Relaxed crystal structures

Ag16Hg7PdGe8S32 (P1), relaxed in r2SCAN:
{"group": "P1", "cell": {"a": 12.406, "b": 12.454, "c": 12.533, "alpha": 64.66, "beta": 79.69, "gamma": 112.81}, "sites": [["Ag", "1a", 0.0742, 0.0745, 0.0025], ["Ag", "1a", 0.1715, 0.1633, 0.5002], ["Ag", "1a", 0.7822, 0.9157, 0.6098], ["Ag", "1a", 0.2097, 0.8577, 0.6069], ["Ag", "1a", 0.5771, 0.0758, 0.4998], ["Ag", "1a", 0.6764, 0.1765, 0.0047], ["Ag", "1a", 0.2689, 0.9122, 0.1264], ["Ag", "1a", 0.715, 0.8582, 0.1142], ["Ag", "1a", 0.5745, 0.5785, 0.0007], ["Ag", "1a", 0.6958, 0.699, 0.4984], ["Ag", "1a", 0.2882, 0.4276, 0.6121], ["Ag", "1a", 0.7148, 0.3571, 0.6143], ["Ag", "1a", 0.0719, 0.5872, 0.4956], ["Ag", "1a", 0.1728, 0.6772, -0.0021], ["Ag", "1a", 0.7769, 0.4171, 0.1319], ["Ag", "1a", 0.2134, 0.3563, 0.1164], ["Pd", "1a", 0.0157, 0.9191, 0.3708], ["Hg", "1a", 0.9714, 0.8505, 0.8633], ["Hg", "1a", 0.5345, 0.9168, 0.8639], ["Hg", "1a", 0.4734, 0.8546, 0.3628], ["Hg", "1a", 0.5353, 0.4181, 0.3634], ["Hg", "1a", 0.4691, 0.3507, 0.8615], ["Hg", "1a", 0.035, 0.4075, 0.8669], ["Hg", "1a", 0.9747, 0.3528, 0.3661], ["Ge", "1a", 0.8401, 0.5847, 0.7581], ["Ge", "1a", 0.4029, 0.1594, 0.2461], ["Ge", "1a", 0.3403, 0.5947, 0.2483], ["Ge", "1a", 0.9116, 0.1635, 0.7468], ["Ge", "1a", 0.3408, 0.0933, 0.7457], ["Ge", "1a", 0.9089, 0.6669, 0.2526], ["Ge", "1a", 0.8478, 0.0965, 0.2456], ["Ge", "1a", 0.4118, 0.6643, 0.746], ["S", "1a", 0.8575, 0.7627, 0.5871], ["S", "1a", 0.4082, 0.3301, 0.0794], ["S", "1a", 0.0382, 0.1154, 0.1849], ["S", "1a", 0.9482, 0.0316, 0.6864], ["S", "1a", 0.566, 0.7556, 0.8039], ["S", "1a", 0.195, 0.3813, 0.3078], ["S", "1a", 0.8025, 0.1148, 0.4162], ["S", "1a", 0.205, 0.0257, 0.4093], ["S", "1a", 0.3383, 0.762, 0.0836], ["S", "1a", 0.9104, 0.3318, 0.5832], ["S", "1a", 0.5334, 0.1168, 0.6836], ["S", "1a", 0.4488, 0.0327, 0.1846], ["S", "1a", 0.0544, 0.7677, 0.315], ["S", "1a", 0.6909, 0.3777, 0.8097], ["S", "1a", 0.2993, 0.1102, 0.9169], ["S", "1a", 0.7219, 0.0385, 0.9158], ["S", "1a", 0.3355, 0.2578, 0.582], ["S", "1a", 0.9063, 0.8271, 0.0828], ["S", "1a", 0.5326, 0.6182, 0.1852], ["S", "1a", 0.4601, 0.5414, 0.6794], ["S", "1a", 0.0675, 0.2512, 0.8045], ["S", "1a", 0.6957, 0.8849, 0.3053], ["S", "1a", 0.2965, 0.6156, 0.4168], ["S", "1a", 0.7174, 0.539, 0.4197], ["S", "1a", 0.843, 0.2649, 0.086], ["S", "1a", 0.4053, 0.828, 0.5829], ["S", "1a", 0.032, 0.6088, 0.6931], ["S", "1a", 0.9529, 0.5379, 0.192], ["S", "1a", 0.5514, 0.2449, 0.3128], ["S", "1a", 0.1939, 0.8822, 0.8008], ["S", "1a", 0.7975, 0.6072, 0.9256], ["S", "1a", 0.2229, 0.5364, 0.9155]]}

Ag16Hg7RhGe8S32 (P1), relaxed in r2SCAN:
{"group": "P1", "cell": {"a": 12.472, "b": 12.458, "c": 12.512, "alpha": 64.25, "beta": 79.85, "gamma": 112.71}, "sites": [["Ag", "1a", 0.0742, 0.0745, 0.0025], ["Ag", "1a", 0.1739, 0.1628, 0.4872], ["Ag", "1a", 0.7803, 0.915, 0.6066], ["Ag", "1a", 0.2153, 0.8579, 0.6033], ["Ag", "1a", 0.5731, 0.0734, 0.4923], ["Ag", "1a", 0.6842, 0.1823, -0.0114], ["Ag", "1a", 0.2784, 0.9183, 0.1112], ["Ag", "1a", 0.7165, 0.8553, 0.1041], ["Ag", "1a", 0.5785, 0.5751, -0.0082], ["Ag", "1a", 0.6866, 0.6833, 0.4907], ["Ag", "1a", 0.2863, 0.4198, 0.6068], ["Ag", "1a", 0.7181, 0.3521, 0.6038], ["Ag", "1a", 0.0785, 0.5837, 0.4851], ["Ag", "1a", 0.1739, 0.6686, -0.0082], ["Ag", "1a", 0.7806, 0.418, 0.1085], ["Ag", "1a", 0.2091, 0.3433, 0.1062], ["Rh", "1a", 0.0394, 0.9084, 0.3578], ["Hg", "1a", 0.9762, 0.8528, 0.8521], ["Hg", "1a", 0.5361, 0.9132, 0.8549], ["Hg", "1a", 0.4734, 0.8511, 0.3517], ["Hg", "1a", 0.5369, 0.415, 0.3533], ["Hg", "1a", 0.4755, 0.3497, 0.8519], ["Hg", "1a", 0.0378, 0.4118, 0.8491], ["Hg", "1a", 0.9759, 0.3479, 0.3536], ["Ge", "1a", 0.8464, 0.5965, 0.7343], ["Ge", "1a", 0.4097, 0.16, 0.2345], ["Ge", "1a", 0.3417, 0.5916, 0.2376], ["Ge", "1a", 0.9134, 0.1618, 0.7363], ["Ge", "1a", 0.3421, 0.0925, 0.7372], ["Ge", "1a", 0.9102, 0.6618, 0.2385], ["Ge", "1a", 0.8434, 0.0893, 0.2414], ["Ge", "1a", 0.4118, 0.6605, 0.7368], ["S", "1a", 0.86, 0.7742, 0.5604], ["S", "1a", 0.4096, 0.3292, 0.0694], ["S", "1a", 0.0297, 0.0968, 0.1963], ["S", "1a", 0.9515, 0.0322, 0.674], ["S", "1a", 0.5639, 0.7505, 0.7964], ["S", "1a", 0.1963, 0.3796, 0.2943], ["S", "1a", 0.7978, 0.1117, 0.4089], ["S", "1a", 0.2138, 0.024, 0.3993], ["S", "1a", 0.3394, 0.7604, 0.073], ["S", "1a", 0.9142, 0.3316, 0.57], ["S", "1a", 0.533, 0.1147, 0.6758], ["S", "1a", 0.4561, 0.0358, 0.1699], ["S", "1a", 0.0606, 0.7597, 0.2977], ["S", "1a", 0.6981, 0.3854, 0.7921], ["S", "1a", 0.2997, 0.1133, 0.9059], ["S", "1a", 0.7237, 0.0379, 0.9041], ["S", "1a", 0.3373, 0.256, 0.5702], ["S", "1a", 0.9094, 0.8286, 0.0711], ["S", "1a", 0.5335, 0.6162, 0.1747], ["S", "1a", 0.4579, 0.5365, 0.6714], ["S", "1a", 0.0661, 0.2467, 0.7978], ["S", "1a", 0.6934, 0.8804, 0.2965], ["S", "1a", 0.2994, 0.6114, 0.4071], ["S", "1a", 0.7209, 0.5353, 0.4072], ["S", "1a", 0.8492, 0.2628, 0.0738], ["S", "1a", 0.4067, 0.8258, 0.5719], ["S", "1a", 0.0357, 0.615, 0.6756], ["S", "1a", 0.9512, 0.5324, 0.1778], ["S", "1a", 0.5599, 0.2485, 0.2969], ["S", "1a", 0.1954, 0.88, 0.7965], ["S", "1a", 0.8025, 0.6141, 0.905], ["S", "1a", 0.2222, 0.531, 0.9058]]}

Ag16Hg7PdGe8S32 (P1), relaxed in r2SCANh:
{"group": "P1", "cell": {"a": 12.407, "b": 12.454, "c": 12.531, "alpha": 64.54, "beta": 80.02, "gamma": 113.04}, "sites": [["Ag", "1a", 0.0742, 0.0745, 0.0025], ["Ag", "1a", 0.1759, 0.1678, 0.4996], ["Ag", "1a", 0.7855, 0.9173, 0.6095], ["Ag", "1a", 0.2133, 0.8593, 0.6059], ["Ag", "1a", 0.5784, 0.077, 0.4995], ["Ag", "1a", 0.6804, 0.1808, 0.0044], ["Ag", "1a", 0.2731, 0.9143, 0.1257], ["Ag", "1a", 0.7185, 0.8608, 0.1136], ["Ag", "1a", 0.5761, 0.5804, -0.0002], ["Ag", "1a", 0.6976, 0.701, 0.4986], ["Ag", "1a", 0.2902, 0.4296, 0.6114], ["Ag", "1a", 0.7191, 0.3593, 0.6139], ["Ag", "1a", 0.0725, 0.5891, 0.4952], ["Ag", "1a", 0.1753, 0.6812, -0.002], ["Ag", "1a", 0.7797, 0.4181, 0.1315], ["Ag", "1a", 0.2182, 0.3587, 0.1152], ["Pd", "1a", 0.0178, 0.9205, 0.3714], ["Hg", "1a", 0.9744, 0.8528, 0.8626], ["Hg", "1a", 0.5371, 0.9189, 0.8638], ["Hg", "1a", 0.4764, 0.8559, 0.3631], ["Hg", "1a", 0.5375, 0.4205, 0.3636], ["Hg", "1a", 0.471, 0.352, 0.8612], ["Hg", "1a", 0.0388, 0.4104, 0.8666], ["Hg", "1a", 0.9772, 0.3539, 0.3666], ["Ge", "1a", 0.8428, 0.5863, 0.7589], ["Ge", "1a", 0.4056, 0.1607, 0.2463], ["Ge", "1a", 0.3434, 0.5967, 0.2483], ["Ge", "1a", 0.9139, 0.1646, 0.7474], ["Ge", "1a", 0.344, 0.0954, 0.746], ["Ge", "1a", 0.9106, 0.6679, 0.253], ["Ge", "1a", 0.8512, 0.0987, 0.2457], ["Ge", "1a", 0.4139, 0.6655, 0.7466], ["S", "1a", 0.8603, 0.7635, 0.5881], ["S", "1a", 0.4113, 0.3302, 0.0792], ["S", "1a", 0.0404, 0.1167, 0.1849], ["S", "1a", 0.9516, 0.034, 0.6872], ["S", "1a", 0.5682, 0.7589, 0.8032], ["S", "1a", 0.1974, 0.3844, 0.307], ["S", "1a", 0.8056, 0.1172, 0.4155], ["S", "1a", 0.2086, 0.0287, 0.4081], ["S", "1a", 0.3428, 0.7641, 0.0833], ["S", "1a", 0.9132, 0.3319, 0.5833], ["S", "1a", 0.5351, 0.1175, 0.6845], ["S", "1a", 0.4525, 0.0348, 0.1858], ["S", "1a", 0.0571, 0.7711, 0.3131], ["S", "1a", 0.6929, 0.3806, 0.8095], ["S", "1a", 0.3019, 0.1124, 0.9162], ["S", "1a", 0.7247, 0.0412, 0.9148], ["S", "1a", 0.3405, 0.2609, 0.5826], ["S", "1a", 0.9074, 0.8258, 0.083], ["S", "1a", 0.5344, 0.619, 0.1859], ["S", "1a", 0.4623, 0.5431, 0.6806], ["S", "1a", 0.0694, 0.2538, 0.8044], ["S", "1a", 0.6985, 0.8881, 0.3048], ["S", "1a", 0.2995, 0.6186, 0.4153], ["S", "1a", 0.7202, 0.5411, 0.4192], ["S", "1a", 0.8488, 0.2677, 0.0856], ["S", "1a", 0.4075, 0.8277, 0.583], ["S", "1a", 0.0334, 0.6092, 0.6939], ["S", "1a", 0.9554, 0.5395, 0.1938], ["S", "1a", 0.5534, 0.2482, 0.3126], ["S", "1a", 0.1964, 0.8856, 0.7999], ["S", "1a", 0.8008, 0.6097, 0.9249], ["S", "1a", 0.2259, 0.5393, 0.915]]}

Ag16Hg7Ge8NbS32 (P1), relaxed in r2SCAN:
{"group": "P1", "cell": {"a": 12.463, "b": 12.468, "c": 12.542, "alpha": 64.62, "beta": 79.77, "gamma": 112.51}, "sites": [["Ag", "1a", 0.0742, 0.0745, 0.0025], ["Ag", "1a", 0.1705, 0.1646, 0.4955], ["Ag", "1a", 0.7734, 0.9284, 0.6083], ["Ag", "1a", 0.2046, 0.8425, 0.6117], ["Ag", "1a", 0.5665, 0.0694, 0.4995], ["Ag", "1a", 0.6804, 0.1679, -0.0027], ["Ag", "1a", 0.2769, 0.9163, 0.1177], ["Ag", "1a", 0.7156, 0.8492, 0.1063], ["Ag", "1a", 0.5726, 0.5698, -0.0027], ["Ag", "1a", 0.6823, 0.6798, 0.4863], ["Ag", "1a", 0.2832, 0.4186, 0.613], ["Ag", "1a", 0.7125, 0.3492, 0.6122], ["Ag", "1a", 0.0729, 0.5758, 0.4965], ["Ag", "1a", 0.1791, 0.6753, -0.0148], ["Ag", "1a", 0.7869, 0.4146, 0.1192], ["Ag", "1a", 0.2178, 0.3575, 0.1035], ["Nb", "1a", 0.049, 0.9236, 0.3492], ["Hg", "1a", 0.9582, 0.8305, 0.8626], ["Hg", "1a", 0.5323, 0.9091, 0.859], ["Hg", "1a", 0.4685, 0.8455, 0.3598], ["Hg", "1a", 0.5301, 0.4108, 0.3573], ["Hg", "1a", 0.4779, 0.3423, 0.8507], ["Hg", "1a", 0.0361, 0.4173, 0.8415], ["Hg", "1a", 0.9757, 0.3481, 0.3598], ["Ge", "1a", 0.826, 0.5956, 0.7358], ["Ge", "1a", 0.4173, 0.1651, 0.2328], ["Ge", "1a", 0.3391, 0.5898, 0.2428], ["Ge", "1a", 0.9114, 0.1567, 0.7403], ["Ge", "1a", 0.3366, 0.0867, 0.7424], ["Ge", "1a", 0.9058, 0.6578, 0.2413], ["Ge", "1a", 0.839, 0.0923, 0.2405], ["Ge", "1a", 0.4121, 0.6582, 0.739], ["S", "1a", 0.8684, 0.8183, 0.521], ["S", "1a", 0.4076, 0.3242, 0.0708], ["S", "1a", 0.0327, 0.1088, 0.189], ["S", "1a", 0.9494, 0.0264, 0.679], ["S", "1a", 0.5639, 0.7475, 0.7995], ["S", "1a", 0.1956, 0.378, 0.2987], ["S", "1a", 0.7958, 0.1195, 0.4047], ["S", "1a", 0.2197, 0.0286, 0.4018], ["S", "1a", 0.3373, 0.7576, 0.0782], ["S", "1a", 0.9091, 0.3251, 0.5771], ["S", "1a", 0.5282, 0.1094, 0.6826], ["S", "1a", 0.4546, 0.0315, 0.1763], ["S", "1a", 0.0574, 0.7551, 0.3041], ["S", "1a", 0.6911, 0.3668, 0.8073], ["S", "1a", 0.2954, 0.1075, 0.9114], ["S", "1a", 0.7223, 0.0299, 0.9075], ["S", "1a", 0.3367, 0.2547, 0.576], ["S", "1a", 0.9113, 0.8281, 0.0752], ["S", "1a", 0.53, 0.6122, 0.1804], ["S", "1a", 0.4603, 0.5346, 0.6735], ["S", "1a", 0.0632, 0.2439, 0.8019], ["S", "1a", 0.6925, 0.8842, 0.2934], ["S", "1a", 0.2954, 0.6083, 0.4127], ["S", "1a", 0.7191, 0.5293, 0.4112], ["S", "1a", 0.8493, 0.2637, 0.0712], ["S", "1a", 0.4051, 0.8233, 0.5769], ["S", "1a", 0.0224, 0.6105, 0.681], ["S", "1a", 0.9586, 0.5354, 0.18], ["S", "1a", 0.563, 0.2488, 0.3006], ["S", "1a", 0.1888, 0.8787, 0.7972], ["S", "1a", 0.7905, 0.5972, 0.9245], ["S", "1a", 0.2221, 0.5309, 0.9043]]}

Ag16Hg8Ge7WS32 (P1), relaxed in r2SCAN:
{"group": "P1", "cell": {"a": 12.529, "b": 12.522, "c": 12.545, "alpha": 64.33, "beta": 79.68, "gamma": 112.66}, "sites": [["Ag", "1a", 0.0742, 0.0745, 0.0025], ["Ag", "1a", 0.1751, 0.1727, 0.5028], ["Ag", "1a", 0.7838, 0.9228, 0.6089], ["Ag", "1a", 0.2148, 0.8489, 0.6127], ["Ag", "1a", 0.5782, 0.0776, 0.499], ["Ag", "1a", 0.6725, 0.1698, 0.0028], ["Ag", "1a", 0.2796, 0.9157, 0.1205], ["Ag", "1a", 0.7109, 0.8525, 0.1167], ["Ag", "1a", 0.5722, 0.5735, 0.003], ["Ag", "1a", 0.6727, 0.6777, 0.4981], ["Ag", "1a", 0.2824, 0.4207, 0.616], ["Ag", "1a", 0.7105, 0.3465, 0.6191], ["Ag", "1a", 0.0801, 0.5769, 0.4985], ["Ag", "1a", 0.176, 0.6798, -0.001], ["Ag", "1a", 0.7835, 0.4201, 0.1185], ["Ag", "1a", 0.2205, 0.3582, 0.1153], ["Hg", "1a", 0.0355, 0.9222, 0.3576], ["Hg", "1a", 0.9741, 0.8575, 0.8669], ["Hg", "1a", 0.5368, 0.9112, 0.8624], ["Hg", "1a", 0.4754, 0.8545, 0.362], ["Hg", "1a", 0.5385, 0.414, 0.3639], ["Hg", "1a", 0.4693, 0.342, 0.8611], ["Hg", "1a", 0.0472, 0.4163, 0.8585], ["Hg", "1a", 0.9773, 0.3564, 0.3616], ["W", "1a", 0.8408, 0.5917, 0.7528], ["Ge", "1a", 0.4098, 0.1621, 0.2471], ["Ge", "1a", 0.3429, 0.5932, 0.248], ["Ge", "1a", 0.91, 0.1612, 0.7461], ["Ge", "1a", 0.3396, 0.0898, 0.7475], ["Ge", "1a", 0.9099, 0.6614, 0.2506], ["Ge", "1a", 0.8436, 0.0994, 0.243], ["Ge", "1a", 0.4127, 0.6622, 0.7466], ["S", "1a", 0.8411, 0.7595, 0.5797], ["S", "1a", 0.4098, 0.3275, 0.0792], ["S", "1a", 0.0349, 0.1231, 0.1804], ["S", "1a", 0.9495, 0.0323, 0.6844], ["S", "1a", 0.5669, 0.7515, 0.8033], ["S", "1a", 0.1949, 0.382, 0.308], ["S", "1a", 0.8029, 0.1193, 0.4124], ["S", "1a", 0.221, 0.0345, 0.4159], ["S", "1a", 0.3423, 0.7604, 0.082], ["S", "1a", 0.9085, 0.3297, 0.5823], ["S", "1a", 0.5297, 0.111, 0.6873], ["S", "1a", 0.4498, 0.0329, 0.1856], ["S", "1a", 0.0612, 0.7514, 0.3094], ["S", "1a", 0.692, 0.3791, 0.8079], ["S", "1a", 0.2947, 0.1057, 0.919], ["S", "1a", 0.7208, 0.0342, 0.9146], ["S", "1a", 0.3418, 0.2605, 0.5824], ["S", "1a", 0.9052, 0.8273, 0.0875], ["S", "1a", 0.5325, 0.6138, 0.1867], ["S", "1a", 0.4508, 0.5329, 0.6851], ["S", "1a", 0.0632, 0.2474, 0.8049], ["S", "1a", 0.6966, 0.8875, 0.303], ["S", "1a", 0.3029, 0.6155, 0.4157], ["S", "1a", 0.7205, 0.5337, 0.4197], ["S", "1a", 0.8438, 0.2654, 0.0759], ["S", "1a", 0.4111, 0.8298, 0.5817], ["S", "1a", 0.0336, 0.612, 0.6853], ["S", "1a", 0.952, 0.5357, 0.1857], ["S", "1a", 0.5629, 0.2511, 0.3052], ["S", "1a", 0.1916, 0.8812, 0.8026], ["S", "1a", 0.7993, 0.6164, 0.9223], ["S", "1a", 0.2249, 0.5382, 0.9161]]}

Ag16Hg8Ge7IrS32 (P1), relaxed in r2SCAN:
{"group": "P1", "cell": {"a": 12.514, "b": 12.517, "c": 12.516, "alpha": 64.03, "beta": 80.36, "gamma": 113.16}, "sites": [["Ag", "1a", 0.0742, 0.0745, 0.0025], ["Ag", "1a", 0.1667, 0.1691, 0.4937], ["Ag", "1a", 0.7752, 0.9133, 0.604], ["Ag", "1a", 0.2076, 0.842, 0.6131], ["Ag", "1a", 0.5737, 0.0794, 0.4889], ["Ag", "1a", 0.6689, 0.1661, -0.0004], ["Ag", "1a", 0.2774, 0.9194, 0.1073], ["Ag", "1a", 0.7073, 0.8494, 0.11], ["Ag", "1a", 0.5395, 0.5603, 0.0089], ["Ag", "1a", 0.6746, 0.6785, 0.4952], ["Ag", "1a", 0.2784, 0.4147, 0.6118], ["Ag", "1a", 0.7036, 0.3461, 0.6209], ["Ag", "1a", 0.0727, 0.5707, 0.4868], ["Ag", "1a", 0.1663, 0.6694, -0.0049], ["Ag", "1a", 0.7846, 0.4218, 0.0846], ["Ag", "1a", 0.2151, 0.3562, 0.1059], ["Hg", "1a", 0.0242, 0.9045, 0.3691], ["Hg", "1a", 0.9611, 0.847, 0.8632], ["Hg", "1a", 0.529, 0.9108, 0.8565], ["Hg", "1a", 0.4713, 0.8501, 0.357], ["Hg", "1a", 0.5373, 0.4082, 0.3587], ["Hg", "1a", 0.4845, 0.3493, 0.844], ["Hg", "1a", 0.046, 0.4248, 0.8286], ["Hg", "1a", 0.9699, 0.3545, 0.3528], ["Ir", "1a", 0.842, 0.593, 0.762], ["Ge", "1a", 0.4068, 0.1601, 0.2393], ["Ge", "1a", 0.3356, 0.5901, 0.2432], ["Ge", "1a", 0.9048, 0.1572, 0.7394], ["Ge", "1a", 0.3329, 0.0885, 0.7402], ["Ge", "1a", 0.9052, 0.6592, 0.2421], ["Ge", "1a", 0.8408, 0.0949, 0.238], ["Ge", "1a", 0.4061, 0.6593, 0.7406], ["S", "1a", 0.836, 0.7485, 0.5876], ["S", "1a", 0.3983, 0.3165, 0.0703], ["S", "1a", 0.0292, 0.1118, 0.1852], ["S", "1a", 0.9433, 0.029, 0.6772], ["S", "1a", 0.5593, 0.7502, 0.7989], ["S", "1a", 0.1868, 0.3794, 0.2994], ["S", "1a", 0.796, 0.1127, 0.4079], ["S", "1a", 0.2211, 0.033, 0.4102], ["S", "1a", 0.3345, 0.7576, 0.0756], ["S", "1a", 0.8988, 0.3232, 0.5759], ["S", "1a", 0.5239, 0.1115, 0.6789], ["S", "1a", 0.4466, 0.0303, 0.1788], ["S", "1a", 0.0598, 0.7514, 0.2974], ["S", "1a", 0.7023, 0.3864, 0.8028], ["S", "1a", 0.2957, 0.1133, 0.9064], ["S", "1a", 0.716, 0.0322, 0.9082], ["S", "1a", 0.3366, 0.2585, 0.5717], ["S", "1a", 0.903, 0.8288, 0.0786], ["S", "1a", 0.524, 0.6095, 0.1852], ["S", "1a", 0.4472, 0.5319, 0.6791], ["S", "1a", 0.0583, 0.2415, 0.8006], ["S", "1a", 0.6914, 0.8818, 0.2983], ["S", "1a", 0.2956, 0.6104, 0.4117], ["S", "1a", 0.7179, 0.533, 0.4136], ["S", "1a", 0.8497, 0.2646, 0.0644], ["S", "1a", 0.4058, 0.8286, 0.5743], ["S", "1a", 0.0283, 0.6158, 0.6653], ["S", "1a", 0.9403, 0.5303, 0.1777], ["S", "1a", 0.567, 0.2565, 0.2885], ["S", "1a", 0.182, 0.877, 0.7997], ["S", "1a", 0.77, 0.6125, 0.9244], ["S", "1a", 0.2161, 0.5333, 0.9064]]}

Ag16Hg8AuGe7S32 (P1), relaxed in r2SCAN:
{"group": "P1", "cell": {"a": 12.49, "b": 12.562, "c": 12.549, "alpha": 63.81, "beta": 80.53, "gamma": 113.29}, "sites": [["Ag", "1a", 0.0742, 0.0745, 0.0025], ["Ag", "1a", 0.166, 0.1663, 0.4934], ["Ag", "1a", 0.7786, 0.9153, 0.6015], ["Ag", "1a", 0.202, 0.8331, 0.6205], ["Ag", "1a", 0.5681, 0.0768, 0.4876], ["Ag", "1a", 0.6564, 0.1483, 0.0012], ["Ag", "1a", 0.2703, 0.9167, 0.1084], ["Ag", "1a", 0.7012, 0.8399, 0.1172], ["Ag", "1a", 0.5241, 0.5511, 0.0097], ["Ag", "1a", 0.6718, 0.6715, 0.4972], ["Ag", "1a", 0.2755, 0.4106, 0.6152], ["Ag", "1a", 0.6931, 0.3416, 0.6269], ["Ag", "1a", 0.0621, 0.5626, 0.4866], ["Ag", "1a", 0.1647, 0.6721, -0.0054], ["Ag", "1a", 0.7961, 0.4279, 0.0741], ["Ag", "1a", 0.2129, 0.3547, 0.1086], ["Hg", "1a", 0.0177, 0.9043, 0.3745], ["Hg", "1a", 0.9485, 0.8386, 0.8679], ["Hg", "1a", 0.5226, 0.907, 0.8575], ["Hg", "1a", 0.4634, 0.8404, 0.3614], ["Hg", "1a", 0.533, 0.402, 0.3567], ["Hg", "1a", 0.4882, 0.349, 0.8439], ["Hg", "1a", 0.0414, 0.4209, 0.8368], ["Hg", "1a", 0.9649, 0.3516, 0.356], ["Au", "1a", 0.8549, 0.5965, 0.7769], ["Ge", "1a", 0.4026, 0.1544, 0.2419], ["Ge", "1a", 0.3305, 0.5857, 0.2458], ["Ge", "1a", 0.902, 0.1543, 0.7411], ["Ge", "1a", 0.3282, 0.0854, 0.7413], ["Ge", "1a", 0.9017, 0.6577, 0.2438], ["Ge", "1a", 0.8359, 0.09, 0.2408], ["Ge", "1a", 0.4034, 0.6558, 0.7433], ["S", "1a", 0.8308, 0.7496, 0.587], ["S", "1a", 0.3891, 0.3055, 0.0736], ["S", "1a", 0.026, 0.1105, 0.1852], ["S", "1a", 0.9428, 0.029, 0.6779], ["S", "1a", 0.558, 0.7499, 0.7986], ["S", "1a", 0.1812, 0.3752, 0.3019], ["S", "1a", 0.7912, 0.1097, 0.4086], ["S", "1a", 0.218, 0.0275, 0.4148], ["S", "1a", 0.331, 0.7558, 0.0788], ["S", "1a", 0.8889, 0.3145, 0.5792], ["S", "1a", 0.519, 0.1069, 0.6784], ["S", "1a", 0.4385, 0.0215, 0.1848], ["S", "1a", 0.0547, 0.7507, 0.3], ["S", "1a", 0.6944, 0.3667, 0.8114], ["S", "1a", 0.2943, 0.1122, 0.9055], ["S", "1a", 0.7119, 0.0214, 0.9116], ["S", "1a", 0.3349, 0.2577, 0.5719], ["S", "1a", 0.9019, 0.8291, 0.0806], ["S", "1a", 0.5178, 0.6038, 0.1861], ["S", "1a", 0.4435, 0.5267, 0.6843], ["S", "1a", 0.0543, 0.2404, 0.8028], ["S", "1a", 0.686, 0.8759, 0.3023], ["S", "1a", 0.2876, 0.6026, 0.4153], ["S", "1a", 0.7123, 0.527, 0.4146], ["S", "1a", 0.837, 0.2534, 0.0673], ["S", "1a", 0.4025, 0.8241, 0.5764], ["S", "1a", 0.0334, 0.6112, 0.6608], ["S", "1a", 0.9383, 0.5293, 0.1793], ["S", "1a", 0.5671, 0.255, 0.2848], ["S", "1a", 0.1747, 0.875, 0.8013], ["S", "1a", 0.7557, 0.6062, 0.9425], ["S", "1a", 0.2134, 0.5321, 0.9101]]}

Ag16Hg8Ge7RuS32 (P1), relaxed in r2SCAN:
{"group": "P1", "cell": {"a": 12.507, "b": 12.493, "c": 12.527, "alpha": 64.25, "beta": 79.66, "gamma": 112.61}, "sites": [["Ag", "1a", 0.0742, 0.0745, 0.0025], ["Ag", "1a", 0.1741, 0.1731, 0.4987], ["Ag", "1a", 0.7833, 0.9188, 0.608], ["Ag", "1a", 0.2147, 0.8485, 0.6115], ["Ag", "1a", 0.577, 0.0767, 0.4962], ["Ag", "1a", 0.674, 0.1708, -0.0004], ["Ag", "1a", 0.2769, 0.9179, 0.1171], ["Ag", "1a", 0.7111, 0.8531, 0.1138], ["Ag", "1a", 0.5734, 0.5726, 0.001], ["Ag", "1a", 0.6702, 0.675, 0.496], ["Ag", "1a", 0.2786, 0.4178, 0.6162], ["Ag", "1a", 0.7092, 0.3455, 0.619], ["Ag", "1a", 0.0789, 0.5783, 0.4979], ["Ag", "1a", 0.1764, 0.6771, -0.0045], ["Ag", "1a", 0.7837, 0.4205, 0.1147], ["Ag", "1a", 0.2188, 0.356, 0.1101], ["Hg", "1a", 0.0257, 0.9133, 0.3692], ["Hg", "1a", 0.9706, 0.852, 0.8652], ["Hg", "1a", 0.5341, 0.9095, 0.8599], ["Hg", "1a", 0.474, 0.8537, 0.3583], ["Hg", "1a", 0.5376, 0.4135, 0.3604], ["Hg", "1a", 0.4808, 0.3453, 0.8527], ["Hg", "1a", 0.0414, 0.4228, 0.8458], ["Hg", "1a", 0.9756, 0.3546, 0.3595], ["Ru", "1a", 0.838, 0.5914, 0.7541], ["Ge", "1a", 0.4093, 0.1627, 0.2428], ["Ge", "1a", 0.341, 0.5927, 0.245], ["Ge", "1a", 0.909, 0.1604, 0.7441], ["Ge", "1a", 0.3387, 0.0908, 0.7447], ["Ge", "1a", 0.9095, 0.6611, 0.2479], ["Ge", "1a", 0.8433, 0.0979, 0.2415], ["Ge", "1a", 0.4095, 0.6594, 0.7451], ["S", "1a", 0.8319, 0.749, 0.585], ["S", "1a", 0.4097, 0.3277, 0.0737], ["S", "1a", 0.0332, 0.1174, 0.1833], ["S", "1a", 0.9491, 0.0317, 0.6821], ["S", "1a", 0.5637, 0.7491, 0.802], ["S", "1a", 0.1942, 0.3818, 0.3028], ["S", "1a", 0.8013, 0.1163, 0.4122], ["S", "1a", 0.2213, 0.0345, 0.4131], ["S", "1a", 0.3402, 0.7613, 0.0798], ["S", "1a", 0.9089, 0.3304, 0.5793], ["S", "1a", 0.5291, 0.1115, 0.684], ["S", "1a", 0.45, 0.0336, 0.181], ["S", "1a", 0.0598, 0.7518, 0.3068], ["S", "1a", 0.7002, 0.3833, 0.803], ["S", "1a", 0.2965, 0.1107, 0.914], ["S", "1a", 0.7187, 0.0333, 0.9118], ["S", "1a", 0.3406, 0.261, 0.5787], ["S", "1a", 0.9055, 0.8278, 0.0837], ["S", "1a", 0.5315, 0.6143, 0.1834], ["S", "1a", 0.4478, 0.5298, 0.6843], ["S", "1a", 0.0598, 0.2461, 0.8057], ["S", "1a", 0.6951, 0.8858, 0.3014], ["S", "1a", 0.3006, 0.6137, 0.414], ["S", "1a", 0.7193, 0.5317, 0.4171], ["S", "1a", 0.8449, 0.2653, 0.0742], ["S", "1a", 0.4096, 0.8286, 0.5787], ["S", "1a", 0.0288, 0.6184, 0.6798], ["S", "1a", 0.9517, 0.5354, 0.1826], ["S", "1a", 0.5627, 0.251, 0.3013], ["S", "1a", 0.1909, 0.8813, 0.8009], ["S", "1a", 0.7974, 0.6137, 0.92], ["S", "1a", 0.2201, 0.5348, 0.9124]]}
